Relaxed structures from a DFT study of an adatom of Sn on free-standing monolayer SnSe (puckered)

They can include metastable forms and reference structures, such as a clean host or a free molecule. Learned potentials proposed many of the starting structures, and made any amorphous part.

A slab (Se50Sn51, charge +2), relaxed in HSE06:
101
Lattice="20.9809 0 0 0 22.5508 0 0 0 19" pbc="T T F"
Sn 0.003 0.109 7.242
Sn 0.003 17.828 7.159
Sn 0.006 4.645 7.417
Sn 4.241 4.586 7.378
Sn 16.748 4.587 7.376
Sn 0.008 9.046 7.368
Sn 4.242 9.049 7.401
Sn 8.426 9.027 7.424
Sn 12.56 9.027 7.425
Sn 16.753 9.052 7.397
Sn 0.006 13.466 7.353
Sn 4.246 13.507 7.386
Sn 16.744 13.502 7.385
Sn 8.402 0.044 7.463
Sn 12.58 0.046 7.459
Sn 4.246 0.167 7.472
Sn 16.745 0.164 7.458
Sn 8.412 4.521 7.457
Sn 12.582 4.524 7.45
Sn 8.413 13.601 7.476
Sn 12.579 13.598 7.472
Sn 4.192 18.08 7.462
Sn 12.593 18.149 7.5
Sn 16.796 18.087 7.464
Sn 8.397 18.153 7.505
Se 18.871 2.757 7.647
Se 2.13 7.184 7.602
Se 6.343 7.168 7.643
Se 14.649 7.171 7.636
Se 18.865 7.186 7.599
Se 2.132 11.644 7.596
Se 18.859 11.641 7.596
Se 2.145 16.113 7.582
Se 18.839 16.113 7.572
Se 2.024 20.808 7.551
Se 18.965 20.806 7.555
Se 6.288 2.64 7.678
Se 10.499 2.631 7.678
Se 14.703 2.643 7.672
Se 2.12 2.757 7.657
Se 10.493 7.116 7.661
Se 6.364 11.675 7.656
Se 14.625 11.67 7.652
Se 10.496 11.753 7.702
Se 6.255 16.279 7.724
Se 10.494 16.281 7.719
Se 14.736 16.279 7.725
Se 10.493 20.712 7.714
Se 6.255 20.757 7.683
Se 14.732 20.757 7.671
Se 0.007 18.236 9.844
Se 0.005 0.787 9.914
Se 0.008 9.405 10.043
Se 0.005 13.85 10.03
Se 4.136 0.448 10.144
Se 8.376 0.406 10.146
Se 12.618 0.404 10.143
Se 16.848 0.455 10.128
Se 8.396 4.887 10.129
Se 12.594 4.891 10.123
Se 0.005 4.991 10.085
Se 4.218 4.962 10.055
Se 16.775 4.965 10.055
Se 4.232 9.418 10.075
Se 8.423 9.41 10.103
Se 12.564 9.407 10.105
Se 16.762 9.418 10.073
Se 4.219 13.882 10.067
Se 16.769 13.877 10.065
Sn 1.957 20.138 10.051
Sn 19.042 20.133 10.056
Se 8.388 14.005 10.157
Se 12.601 14.002 10.154
Se 8.344 18.524 10.179
Se 12.642 18.525 10.172
Se 4.049 18.578 10.184
Se 16.945 18.58 10.182
Sn 10.498 2.292 10.349
Sn 2.274 2.563 10.328
Sn 18.709 2.567 10.316
Sn 6.347 6.818 10.317
Sn 10.494 6.768 10.337
Sn 14.64 6.82 10.308
Sn 2.111 6.869 10.281
Sn 18.883 6.872 10.277
Sn 2.122 11.271 10.274
Sn 6.323 11.284 10.325
Sn 14.668 11.281 10.321
Sn 18.874 11.27 10.275
Sn 2.105 15.685 10.264
Sn 18.884 15.681 10.253
Sn 14.666 20.486 10.341
Sn 6.299 2.301 10.357
Sn 14.689 2.307 10.351
Sn 10.493 11.279 10.363
Sn 6.29 15.79 10.376
Sn 14.7 15.785 10.376
Sn 10.496 15.89 10.381
Sn 10.492 20.353 10.392
Sn 6.32 20.485 10.355
Sn 0.008 21.568 11.841

A slab (Se50Sn51, charge +1, net moment 1 μB), relaxed in HSE06:
101
Lattice="20.9809 0 0 0 22.5508 0 0 0 19" pbc="T T F"
Sn 20.965 0.042 7.139
Sn 8.422 4.528 7.246
Sn 4.244 4.596 7.191
Sn 16.767 4.556 7.236
Sn 12.58 9.037 7.225
Sn 0 9.057 7.201
Sn 4.229 9.057 7.203
Sn 8.427 9.053 7.213
Sn 16.764 9.056 7.222
Sn 4.216 13.535 7.21
Sn 16.756 13.541 7.221
Sn 20.977 13.517 7.205
Sn 8.406 13.573 7.245
Sn 20.946 17.954 7.156
Sn 8.419 0.048 7.275
Sn 12.625 0.026 7.304
Sn 16.817 0.073 7.35
Sn 4.238 0.156 7.285
Sn 12.598 4.521 7.263
Sn 0.011 4.614 7.254
Sn 12.579 13.59 7.254
Sn 4.194 18.067 7.271
Sn 8.394 18.14 7.299
Sn 12.59 18.109 7.291
Sn 16.772 18.068 7.307
Se 2.115 7.189 7.407
Se 6.333 7.189 7.419
Se 10.501 7.151 7.436
Se 14.672 7.166 7.44
Se 18.868 7.192 7.423
Se 2.115 11.666 7.408
Se 6.327 11.684 7.423
Se 14.65 11.69 7.44
Se 18.867 11.667 7.413
Se 18.858 16.139 7.424
Se 2.114 16.168 7.433
Se 2.046 20.773 7.411
Se 10.502 2.638 7.476
Se 6.3 2.653 7.461
Se 14.7 2.65 7.499
Se 18.887 2.718 7.517
Se 2.136 2.763 7.455
Se 10.488 11.713 7.452
Se 14.694 16.215 7.467
Se 6.27 16.252 7.496
Se 10.477 16.259 7.484
Se 10.507 20.71 7.502
Se 14.742 20.72 7.532
Se 6.266 20.762 7.474
Se 18.966 20.76 7.57
Se 0.039 0.749 9.79
Se 20.977 18.313 9.844
Se 4.169 0.469 9.946
Se 8.4 4.92 9.908
Se 12.585 4.919 9.93
Se 0.013 4.995 9.916
Se 4.229 4.976 9.863
Se 16.785 4.955 9.907
Se 0.003 9.423 9.871
Se 4.219 9.43 9.872
Se 8.414 9.431 9.886
Se 12.58 9.423 9.897
Se 16.765 9.437 9.891
Se 0.003 13.881 9.878
Se 4.213 13.899 9.885
Se 16.771 13.906 9.896
Se 8.385 13.963 9.922
Se 12.577 13.97 9.922
Sn 2.019 20.115 9.922
Se 8.386 0.406 9.951
Se 12.6 0.411 9.973
Se 16.822 0.463 10.015
Se 16.812 18.396 9.99
Se 4.119 18.529 9.98
Se 8.355 18.517 9.967
Se 12.609 18.456 9.967
Sn 6.307 2.313 10.138
Sn 10.51 2.289 10.146
Sn 2.237 2.524 10.132
Sn 6.344 6.837 10.089
Sn 10.49 6.798 10.11
Sn 14.651 6.822 10.109
Sn 2.125 6.869 10.082
Sn 18.887 6.866 10.096
Sn 2.112 11.293 10.079
Sn 6.314 11.299 10.093
Sn 10.501 11.303 10.117
Sn 14.671 11.307 10.107
Sn 18.875 11.297 10.084
Sn 2.092 15.73 10.103
Sn 18.866 15.74 10.094
Sn 6.298 15.776 10.147
Sn 10.499 15.842 10.145
Sn 14.701 15.83 10.136
Sn 6.329 20.464 10.141
Sn 14.674 2.3 10.174
Sn 18.734 2.516 10.186
Sn 10.504 20.341 10.171
Sn 14.719 20.3 10.191
Sn 18.957 20.274 10.221
Sn 0.546 21.711 11.861

A slab (Se50Sn51, charge +1, net moment 1 μB), relaxed in HSE06:
101
Lattice="20.9809 0 0 0 22.5508 0 0 0 19" pbc="T T F"
Sn 0.053 4.642 7.31
Sn 16.731 4.642 7.31
Sn 0.032 9.083 7.284
Sn 4.262 9.074 7.33
Sn 12.523 9.074 7.331
Sn 16.752 9.083 7.285
Sn 0.033 13.53 7.288
Sn 16.75 13.53 7.288
Sn 4.259 13.568 7.34
Sn 12.525 13.568 7.341
Sn 0.048 17.986 7.296
Sn 16.736 17.986 7.296
Sn 4.202 0.107 7.44
Sn 8.393 0.063 7.43
Sn 12.583 0.107 7.44
Sn 16.796 0.088 7.388
Sn 20.969 0.087 7.386
Sn 8.393 4.548 7.413
Sn 4.231 4.555 7.381
Sn 12.555 4.555 7.382
Sn 8.393 9.04 7.365
Sn 8.393 13.618 7.381
Sn 4.225 18.139 7.402
Sn 12.56 18.14 7.403
Sn 8.393 18.153 7.422
Se 18.883 20.731 7.443
Se 18.883 2.814 7.488
Se 2.142 7.205 7.507
Se 14.643 7.205 7.508
Se 18.882 7.217 7.475
Se 2.15 11.677 7.493
Se 14.634 11.677 7.494
Se 18.883 11.679 7.47
Se 2.132 16.185 7.542
Se 14.653 16.184 7.542
Se 18.882 16.163 7.488
Se 6.291 2.64 7.618
Se 10.494 2.639 7.618
Se 2.079 2.678 7.632
Se 14.706 2.677 7.633
Se 6.303 7.116 7.56
Se 10.483 7.115 7.56
Se 6.339 11.681 7.562
Se 10.446 11.68 7.563
Se 6.291 16.254 7.595
Se 10.494 16.254 7.595
Se 6.274 20.736 7.632
Se 10.511 20.735 7.632
Se 2.049 20.774 7.593
Se 14.736 20.774 7.592
Sn 18.882 19.974 9.921
Se 16.794 5.015 9.986
Se 20.972 5.016 9.986
Se 0.01 9.44 9.957
Se 4.21 9.431 10.005
Se 8.392 9.389 10.04
Se 12.575 9.432 10.005
Se 16.775 9.441 9.957
Se 0.012 13.882 9.963
Se 4.21 13.926 10.018
Se 12.575 13.926 10.018
Se 16.773 13.882 9.964
Se 16.798 18.375 10.005
Se 20.967 18.376 10.005
Se 8.392 0.42 10.104
Se 4.144 0.456 10.12
Se 12.641 0.456 10.12
Se 16.886 0.553 10.083
Se 20.881 0.555 10.081
Sn 18.885 2.798 10.142
Se 4.157 4.921 10.057
Se 8.392 4.922 10.086
Se 12.628 4.921 10.057
Sn 18.883 6.973 10.15
Sn 18.883 11.339 10.142
Se 8.392 13.992 10.054
Se 4.138 18.508 10.074
Se 8.392 18.482 10.099
Se 12.646 18.509 10.075
Sn 6.305 6.81 10.229
Sn 10.48 6.81 10.23
Sn 2.12 6.921 10.176
Sn 14.666 6.919 10.177
Sn 2.107 11.336 10.165
Sn 6.304 11.292 10.227
Sn 10.48 11.291 10.228
Sn 14.678 11.335 10.166
Sn 2.112 15.758 10.203
Sn 14.674 15.757 10.203
Sn 18.883 15.751 10.161
Sn 2.102 20.435 10.246
Sn 14.682 20.435 10.246
Sn 6.303 2.298 10.289
Sn 10.481 2.298 10.289
Sn 2.205 2.52 10.301
Sn 14.582 2.518 10.302
Sn 6.291 15.845 10.256
Sn 10.492 15.845 10.256
Sn 6.279 20.35 10.295
Sn 10.504 20.35 10.296
Sn 18.886 22.204 11.716

A slab (Se50Sn51), relaxed in HSE06:
101
Lattice="20.9809 0 0 0 22.5508 0 0 0 19" pbc="T T F"
Sn 4.219 9.04 7.134
Sn 8.434 9.054 7.12
Sn 20.909 0.001 7.242
Sn 8.428 4.505 7.225
Sn 4.249 4.603 7.154
Sn 12.574 9.047 7.173
Sn 16.753 9.068 7.206
Sn 20.957 9.065 7.181
Sn 4.185 13.548 7.182
Sn 8.37 13.546 7.169
Sn 12.546 13.58 7.197
Sn 20.958 13.563 7.243
Sn 4.187 0.148 7.345
Sn 8.412 0.051 7.32
Sn 12.622 4.482 7.271
Sn 16.755 4.534 7.277
Sn 0.009 4.601 7.271
Se 6.317 7.179 7.329
Se 6.279 11.678 7.327
Se 10.425 11.661 7.324
Sn 16.744 13.589 7.255
Sn 4.164 18.101 7.336
Sn 12.556 18.085 7.328
Sn 8.365 18.157 7.325
Sn 12.67 0.003 7.418
Se 2.085 7.192 7.356
Se 10.51 7.152 7.36
Se 14.669 7.178 7.408
Se 18.85 7.197 7.407
Se 2.085 11.684 7.369
Se 14.658 11.713 7.387
Se 18.858 11.7 7.403
Se 14.608 16.14 7.442
Sn 16.699 18.027 7.441
Sn 20.907 18.028 7.393
Se 6.297 2.645 7.45
Se 10.516 2.616 7.491
Se 2.146 2.787 7.481
Se 2.084 16.209 7.516
Se 18.855 16.156 7.529
Se 6.246 16.267 7.473
Se 10.436 16.26 7.46
Se 2.011 20.758 7.531
Se 6.246 20.778 7.52
Se 14.712 2.615 7.574
Se 18.869 2.724 7.576
Se 10.506 20.714 7.551
Sn 16.907 22.533 7.589
Se 14.773 20.688 7.696
Se 19.04 20.755 8.08
Se 0.097 0.881 9.812
Se 4.246 5.025 9.811
Se 4.206 9.422 9.798
Se 8.391 9.42 9.776
Se 20.974 9.435 9.847
Se 12.563 9.451 9.835
Se 12.462 13.842 9.845
Se 8.34 13.913 9.847
Se 0.011 5.04 9.92
Se 8.403 4.954 9.867
Se 12.571 4.96 9.916
Se 16.767 4.991 9.933
Se 16.747 9.461 9.867
Se 0.007 13.861 9.924
Se 4.225 13.858 9.854
Se 16.754 13.9 9.934
Se 8.384 0.43 9.986
Se 4.173 0.506 9.991
Sn 10.477 6.841 10.039
Sn 2.14 6.898 10.034
Sn 6.357 6.89 10.007
Sn 2.108 11.295 10.033
Sn 6.311 11.281 9.999
Sn 10.499 11.358 10.005
Se 12.535 18.396 10.013
Se 4.139 18.533 10.035
Se 8.328 18.505 9.993
Se 12.59 0.42 10.07
Sn 6.303 2.34 10.132
Sn 14.634 6.861 10.079
Sn 18.877 6.898 10.081
Sn 14.64 11.341 10.053
Sn 18.862 11.312 10.065
Sn 10.474 15.747 10.108
Sn 6.282 15.757 10.11
Sn 14.708 15.887 10.145
Se 16.588 18.1 10.096
Se 0.073 18.202 10.109
Sn 1.977 20.113 10.06
Se 16.818 0.533 10.208
Sn 10.51 2.299 10.168
Sn 2.255 2.584 10.174
Sn 2.109 15.694 10.166
Sn 18.846 15.721 10.18
Sn 10.473 20.323 10.209
Sn 6.302 20.451 10.184
Sn 14.669 2.326 10.26
Sn 18.758 2.564 10.252
Sn 14.708 20.132 10.331
Sn 19.187 20.218 10.75
Sn 0.518 21.82 11.88

A slab (Se50Sn51), relaxed in HSE06:
101
Lattice="20.9809 0 0 0 22.5508 0 0 0 19" pbc="T T F"
Sn 4.224 9.04 7.126
Sn 8.436 9.056 7.112
Sn 8.432 4.504 7.223
Sn 4.251 4.599 7.152
Sn 12.578 9.048 7.162
Sn 16.759 9.069 7.195
Sn 20.964 9.065 7.171
Sn 4.191 13.555 7.18
Sn 8.374 13.552 7.165
Sn 12.549 13.582 7.193
Sn 16.749 13.59 7.248
Sn 20.965 13.565 7.237
Sn 8.416 0.051 7.328
Sn 12.628 4.483 7.267
Sn 16.762 4.532 7.271
Sn 0.013 4.598 7.27
Se 2.091 7.19 7.348
Se 6.32 7.178 7.325
Se 6.283 11.684 7.321
Se 10.427 11.661 7.32
Sn 4.169 18.107 7.345
Sn 12.56 18.089 7.334
Sn 8.372 18.16 7.331
Sn 20.913 22.548 7.253
Sn 12.673 0.003 7.422
Sn 4.192 0.148 7.354
Se 10.513 7.153 7.351
Se 14.674 7.179 7.398
Se 18.857 7.198 7.398
Se 2.093 11.687 7.365
Se 14.661 11.714 7.377
Se 18.864 11.701 7.394
Se 14.609 16.138 7.439
Sn 16.701 18.022 7.428
Sn 20.91 18.032 7.398
Se 6.302 2.642 7.453
Se 10.52 2.617 7.491
Se 2.15 2.785 7.487
Se 2.086 16.217 7.52
Se 18.859 16.155 7.527
Se 6.251 16.271 7.482
Se 10.441 16.263 7.463
Se 2.015 20.757 7.542
Se 6.25 20.779 7.528
Se 14.716 2.616 7.573
Se 18.872 2.722 7.581
Se 10.51 20.714 7.558
Sn 16.909 22.535 7.598
Se 14.775 20.689 7.702
Se 19.042 20.755 8.093
Se 0.101 0.885 9.82
Se 4.251 5.027 9.808
Se -0.002 9.434 9.837
Se 4.211 9.422 9.79
Se 8.394 9.419 9.769
Se 12.569 9.45 9.824
Se 12.466 13.838 9.841
Se 8.345 13.911 9.845
Se 0.017 5.042 9.917
Se 8.408 4.957 9.863
Se 12.576 4.966 9.911
Se 16.773 4.996 9.927
Se 16.754 9.461 9.856
Se 0.013 13.861 9.917
Se 4.23 13.861 9.854
Se 16.759 13.897 9.927
Se 8.39 0.434 9.993
Se 4.179 0.51 10
Sn 10.482 6.846 10.03
Sn 2.144 6.9 10.027
Sn 6.361 6.893 10.002
Sn 2.113 11.295 10.027
Sn 6.317 11.282 9.992
Sn 14.646 11.342 10.043
Sn 10.505 11.359 10
Se 12.541 18.397 10.019
Se 4.146 18.532 10.045
Se 8.335 18.506 10
Se 12.594 0.425 10.072
Sn 6.307 2.344 10.135
Sn 14.639 6.867 10.07
Sn 18.883 6.902 10.072
Sn 18.868 11.313 10.056
Sn 10.481 15.743 10.11
Sn 6.289 15.757 10.117
Sn 14.718 15.888 10.14
Se 16.592 18.097 10.084
Se 0.077 18.204 10.114
Sn 1.982 20.112 10.071
Se 16.818 0.539 10.215
Sn 10.516 2.304 10.169
Sn 2.259 2.589 10.181
Sn 2.114 15.694 10.168
Sn 18.852 15.717 10.178
Sn 10.479 20.324 10.216
Sn 6.307 20.45 10.191
Sn 14.671 2.332 10.26
Sn 18.756 2.572 10.258
Sn 14.716 20.13 10.335
Sn 19.192 20.218 10.762
Sn 0.525 21.826 11.888

A slab (Se50Sn51), relaxed in HSE06:
101
Lattice="20.9809 0 0 0 22.5508 0 0 0 19" pbc="T T F"
Sn 20.943 19.781 7.333
Sn 4.16 13.573 7.92
Sn 4.168 9.1 8.044
Sn 8.547 13.396 8.039
Se 2.435 15.749 7.969
Sn 8.303 4.557 8.092
Sn 12.594 8.962 8.082
Sn 16.838 8.964 8.14
Sn 0.008 9.062 8.127
Sn 8.318 9.18 8.053
Sn 12.704 13.522 8.099
Sn 20.892 13.547 8.093
Sn 4.336 17.798 8.079
Sn 8.476 18.003 8.096
Sn 8.316 0.002 8.196
Sn 12.484 0.1 8.209
Sn 4.212 4.591 8.183
Sn 16.669 4.644 8.227
Sn 12.397 4.679 8.155
Se 10.59 7.084 8.231
Se 6.564 11.469 8.172
Se 10.763 11.502 8.212
Se 1.996 11.723 8.232
Sn 16.814 13.56 8.233
Se 6.518 15.991 8.218
Sn 12.639 18.136 8.219
Sn 4.127 22.512 8.244
Sn 16.549 0.369 8.254
Sn 0.067 4.575 8.254
Se 14.845 6.943 8.308
Se 2.105 7.19 8.325
Se 6.252 7.258 8.258
Se 18.839 11.619 8.332
Se 14.782 11.682 8.339
Se 10.6 16.213 8.323
Se 6.249 2.65 8.351
Se 10.386 2.715 8.355
Se 14.673 2.704 8.37
Se 18.931 7.14 8.379
Se 14.79 16.32 8.447
Sn 16.811 18.265 8.415
Se 6.234 20.678 8.371
Se 10.468 20.718 8.387
Sn 20.887 0.432 8.498
Se 19.044 2.571 8.511
Se 2.146 2.715 8.519
Se 14.645 20.869 8.502
Se 18.839 16.342 8.724
Se 2.161 20.493 8.798
Se 18.93 20.97 8.772
Sn 0.109 17.7 9.329
Se 4.386 13.715 10.591
Se 8.321 5.035 10.737
Se 12.751 9.21 10.74
Se 8.538 9.365 10.721
Se 4.188 9.531 10.691
Se 8.639 13.661 10.697
Sn 1.979 15.841 10.66
Se 12.554 4.936 10.817
Se 4.247 5.024 10.831
Se 0.026 9.436 10.789
Se 16.812 9.369 10.801
Sn 6.255 11.472 10.849
Se 12.674 13.932 10.764
Se 20.917 13.854 10.775
Se 4.366 17.999 10.757
Se 8.42 18.391 10.767
Se 4.249 0.45 10.883
Se 8.344 0.399 10.854
Se 12.461 0.53 10.863
Se 16.654 0.646 10.913
Se 16.905 4.829 10.898
Se 0.076 4.992 10.903
Sn 6.286 6.945 10.941
Sn 10.376 6.942 10.915
Sn 10.488 11.305 10.899
Sn 2.097 11.388 10.913
Se 16.737 13.857 10.919
Sn 6.242 15.769 10.901
Se 12.578 18.485 10.888
Sn 6.307 2.318 11.028
Sn 10.354 2.35 11.032
Sn 14.559 6.843 10.99
Sn 2.149 6.903 11.008
Sn 14.715 11.194 10.999
Sn 18.894 11.267 11.001
Sn 10.525 15.702 10.971
Sn 6.213 20.074 11.004
Sn 10.431 20.32 11.047
Sn 14.477 2.485 11.059
Sn 18.94 6.815 11.056
Sn 14.681 15.834 11.085
Se 16.696 18.637 11.071
Se 0.185 0.45 11.177
Sn 2.252 2.376 11.201
Sn 18.66 2.542 11.174
Sn 14.568 20.439 11.172
Sn 18.823 15.609 11.307
Sn 1.778 20.692 11.474
Sn 18.604 20.664 11.474
Se 20.662 18.937 11.667

A slab (Se50Sn51, charge -1, net moment 1 μB), relaxed in HSE06:
101
Lattice="20.9809 0 0 0 22.5508 0 0 0 19" pbc="T T F"
Sn 19.469 19.409 7.207
Se 2.498 15.711 7.946
Sn 4.197 13.536 8.108
Sn 4.256 17.911 8.17
Sn 8.501 13.412 8.334
Sn 20.898 13.488 8.26
Sn 8.452 18.094 8.35
Sn 8.37 0.03 8.442
Sn 4.205 9.077 8.364
Sn 8.374 9.146 8.439
Sn 20.975 9.05 8.414
Se 2.034 11.684 8.449
Se 6.398 16.18 8.448
Sn 12.665 18.071 8.432
Sn 12.581 0.1 8.491
Sn 16.644 0.315 8.491
Sn 0.029 4.593 8.517
Sn 4.225 4.58 8.469
Sn 8.362 4.576 8.467
Sn 12.486 4.65 8.531
Sn 12.594 8.948 8.471
Sn 16.779 9.017 8.487
Se 6.572 11.416 8.499
Sn 16.753 13.538 8.508
Sn 12.663 13.593 8.456
Sn 16.914 18.109 8.52
Se 6.267 20.703 8.536
Sn 4.121 22.543 8.453
Sn 0.078 0.229 8.581
Se 6.285 2.671 8.639
Sn 16.773 4.57 8.551
Se 2.111 7.195 8.614
Se 6.286 7.229 8.596
Se 10.611 11.63 8.622
Se 18.827 11.61 8.584
Se 14.714 16.144 8.629
Se 10.556 16.232 8.562
Se 10.508 20.732 8.613
Se 2.129 2.723 8.735
Se 10.438 2.705 8.672
Se 14.689 2.696 8.736
Se 18.919 2.728 8.748
Se 10.587 7.039 8.662
Se 14.717 7.105 8.703
Se 18.884 7.158 8.674
Se 14.683 11.653 8.666
Se 1.985 20.723 8.704
Se 14.711 20.826 8.678
Se 18.771 16.067 8.819
Sn 20.955 17.78 9.117
Se 18.87 21.139 9.12
Sn 1.926 15.983 10.577
Se 4.343 13.754 10.776
Se 20.973 13.909 10.921
Se 4.079 18.344 10.858
Se 4.184 9.527 11.01
Se 8.442 13.926 10.982
Se 8.378 18.435 11.014
Se 4.212 0.41 11.112
Se 8.356 0.365 11.109
Se 4.231 4.997 11.118
Se 8.334 4.975 11.127
Se 8.495 9.33 11.114
Se 12.608 9.358 11.134
Se 16.798 9.423 11.147
Se 0.03 9.458 11.064
Sn 2.105 11.412 11.137
Sn 6.239 11.442 11.149
Se 12.588 13.957 11.123
Sn 6.268 15.718 11.104
Se 12.627 18.474 11.093
Se 12.53 0.459 11.155
Se 16.743 0.573 11.163
Se 12.593 4.887 11.2
Se 16.817 4.94 11.216
Se 0.049 4.985 11.175
Se 16.714 13.829 11.192
Sn 10.476 15.835 11.222
Se 16.835 18.589 11.177
Sn 6.178 20.204 11.166
Se 0.094 0.54 11.262
Sn 6.293 2.274 11.294
Sn 10.424 2.29 11.327
Sn 18.908 6.837 11.344
Sn 2.141 6.873 11.287
Sn 6.303 6.9 11.269
Sn 10.42 6.864 11.325
Sn 10.503 11.227 11.285
Sn 14.671 11.263 11.326
Sn 18.899 11.302 11.254
Sn 14.652 15.812 11.291
Sn 10.468 20.317 11.262
Sn 14.694 20.39 11.33
Sn 2.188 2.361 11.409
Sn 14.591 2.404 11.398
Sn 18.884 2.379 11.408
Sn 14.652 6.762 11.373
Sn 18.83 15.613 11.445
Sn 2.074 20.384 11.358
Se 20.741 18.789 11.577
Sn 18.709 20.539 11.793

A slab (Se50Sn51, charge -1, net moment 1 μB), relaxed in HSE06:
101
Lattice="20.9809 0 0 0 22.5508 0 0 0 19" pbc="T T F"
Sn 8.434 9.056 7.012
Sn 12.57 9.056 7.014
Sn 8.412 13.544 7.041
Sn 12.59 13.546 7.045
Sn 4.252 4.562 7.142
Sn 16.751 4.559 7.143
Sn 0.01 9.081 7.095
Sn 4.231 9.059 7.064
Sn 16.771 9.059 7.067
Se 10.502 11.616 7.144
Sn 8.398 4.471 7.169
Sn 12.606 4.469 7.17
Sn 0.009 4.587 7.209
Se 6.316 7.179 7.246
Se 10.502 7.154 7.22
Se 14.687 7.18 7.248
Se 6.288 11.704 7.216
Se 14.715 11.706 7.218
Sn 0.01 13.614 7.211
Sn 4.211 13.603 7.152
Sn 16.791 13.604 7.155
Sn 0.01 22.486 7.247
Se 2.109 7.203 7.279
Se 18.892 7.203 7.28
Se 2.109 11.72 7.299
Se 18.892 11.721 7.3
Se 6.35 16.178 7.343
Se 14.652 16.18 7.345
Se 10.501 16.253 7.344
Sn 8.408 18.11 7.256
Sn 12.593 18.111 7.258
Sn 8.342 0.012 7.355
Sn 12.658 0.012 7.356
Se 10.501 2.599 7.427
Sn 4.24 18.05 7.385
Sn 16.763 18.052 7.389
Sn 4.089 0.021 7.514
Sn 16.912 0.02 7.517
Se 6.289 2.619 7.467
Se 14.713 2.617 7.468
Se 2.151 2.763 7.481
Se 18.85 2.763 7.485
Se 2.096 16.201 7.524
Se 18.906 16.202 7.527
Se 10.5 20.723 7.503
Sn 0.011 18.098 7.553
Se 6.216 20.714 7.614
Se 14.784 20.713 7.614
Se 1.973 20.751 8
Se 19.029 20.751 8.003
Se 0.01 0.983 9.749
Se 8.41 9.439 9.66
Se 12.593 9.441 9.662
Se 4.23 9.452 9.72
Se 16.772 9.452 9.723
Se 8.458 13.812 9.689
Se 12.544 13.811 9.693
Se 4.249 5.042 9.787
Se 8.424 4.99 9.795
Se 12.579 4.989 9.796
Se 16.752 5.042 9.788
Se 0.01 5.075 9.846
Se 0.01 9.455 9.759
Sn 10.502 11.403 9.835
Se 4.261 13.879 9.825
Se 16.742 13.881 9.827
Sn 6.373 6.914 9.921
Sn 10.501 6.878 9.902
Sn 14.63 6.912 9.923
Sn 6.35 11.327 9.886
Sn 14.653 11.328 9.888
Se 0.009 13.859 9.891
Se 8.432 18.412 9.938
Se 12.568 18.412 9.94
Se 8.4 0.433 10.003
Se 12.601 0.434 10.003
Sn 2.141 6.924 9.955
Sn 18.862 6.924 9.956
Sn 2.127 11.324 9.953
Sn 18.876 11.324 9.954
Sn 10.5 15.663 9.981
Sn 6.277 15.869 10.029
Sn 14.726 15.872 10.03
Se 4.39 18.132 10.043
Se 16.609 18.134 10.047
Se 4.185 0.561 10.125
Se 16.817 0.559 10.128
Sn 10.501 2.299 10.108
Sn 14.679 2.35 10.155
Sn 6.324 2.352 10.154
Sn 2.248 2.616 10.174
Sn 18.756 2.616 10.18
Sn 2.153 15.712 10.162
Sn 18.851 15.711 10.164
Sn 6.283 20.164 10.247
Sn 14.716 20.167 10.248
Sn 10.499 20.316 10.151
Se 0.013 18.133 10.274
Sn 1.847 20.196 10.642
Sn 19.157 20.194 10.644
Sn 0.01 22.125 11.988

A slab (Se50Sn51, charge -2), relaxed in HSE06:
101
Lattice="20.9809 0 0 0 22.5508 0 0 0 19" pbc="T T F"
Sn 8.414 9.045 6.957
Sn 12.568 9.045 6.958
Sn 4.214 9.061 7.028
Sn 16.767 9.061 7.029
Sn 8.405 13.523 6.998
Sn 12.576 13.524 6.999
Sn 4.226 4.543 7.129
Sn 16.754 4.542 7.13
Sn 0 9.096 7.077
Se 10.491 11.582 7.067
Sn 8.377 4.449 7.158
Sn 12.604 4.449 7.159
Sn 0 4.558 7.188
Se 10.491 7.136 7.152
Se 2.092 7.209 7.241
Se 6.288 7.171 7.195
Se 14.694 7.171 7.195
Se 18.888 7.21 7.241
Se 6.274 11.706 7.159
Se 14.707 11.707 7.16
Sn 4.193 13.638 7.17
Sn 16.788 13.639 7.171
Sn 0 13.668 7.244
Se 2.09 11.752 7.278
Se 18.891 11.752 7.279
Sn 8.392 18.118 7.302
Sn 12.588 18.118 7.303
Sn 0 22.374 7.31
Sn 8.312 0.001 7.415
Sn 12.668 0.001 7.415
Se 10.491 2.585 7.431
Se 6.355 16.176 7.354
Se 14.627 16.177 7.355
Se 10.49 16.267 7.355
Sn 4.223 18.037 7.448
Sn 16.758 18.039 7.449
Se 6.268 2.602 7.474
Se 14.713 2.601 7.476
Se 2.139 2.752 7.483
Se 18.842 2.751 7.484
Se 2.082 16.214 7.588
Se 18.899 16.215 7.588
Se 10.49 20.733 7.556
Sn 4.027 22.53 7.579
Sn 16.955 22.529 7.581
Sn 0 18.161 7.733
Se 6.194 20.701 7.69
Se 14.787 20.701 7.69
Se 1.974 20.731 8.222
Se 19.008 20.731 8.224
Se 8.39 9.422 9.593
Se 12.591 9.422 9.594
Se 8.469 13.748 9.641
Se 12.512 13.749 9.642
Se 0 0.978 9.742
Se 0 9.47 9.733
Se 4.215 9.461 9.678
Se 16.766 9.461 9.679
Se 8.411 5.008 9.768
Se 12.57 5.008 9.768
Se 0 5.088 9.816
Se 4.232 5.054 9.762
Se 16.749 5.054 9.764
Sn 10.491 6.909 9.836
Sn 6.333 11.344 9.832
Sn 14.648 11.344 9.832
Sn 10.49 11.396 9.766
Se 4.259 13.852 9.83
Se 16.722 13.853 9.831
Sn 2.128 6.931 9.916
Sn 6.354 6.931 9.873
Sn 14.627 6.931 9.873
Sn 18.853 6.931 9.917
Sn 2.122 11.346 9.925
Sn 18.86 11.347 9.926
Se 0 13.871 9.925
Sn 10.49 15.611 9.969
Sn 6.262 15.84 10.043
Sn 14.719 15.84 10.044
Se 8.429 18.405 9.987
Se 12.55 18.405 9.987
Se 8.384 0.459 10.05
Se 12.596 0.459 10.051
Sn 10.49 2.321 10.115
Se 4.418 18.042 10.098
Se 16.562 18.044 10.099
Se 4.17 0.578 10.172
Se 16.812 0.577 10.175
Sn 6.298 2.377 10.161
Sn 14.683 2.376 10.163
Sn 2.2 2.592 10.195
Sn 18.781 2.592 10.195
Sn 2.102 15.778 10.233
Sn 18.879 15.777 10.233
Sn 10.49 20.309 10.197
Sn 6.251 20.123 10.313
Sn 14.728 20.124 10.314
Se 0.001 18.066 10.412
Sn 1.911 20.302 10.904
Sn 19.067 20.306 10.908
Sn 0.002 22.207 12.043
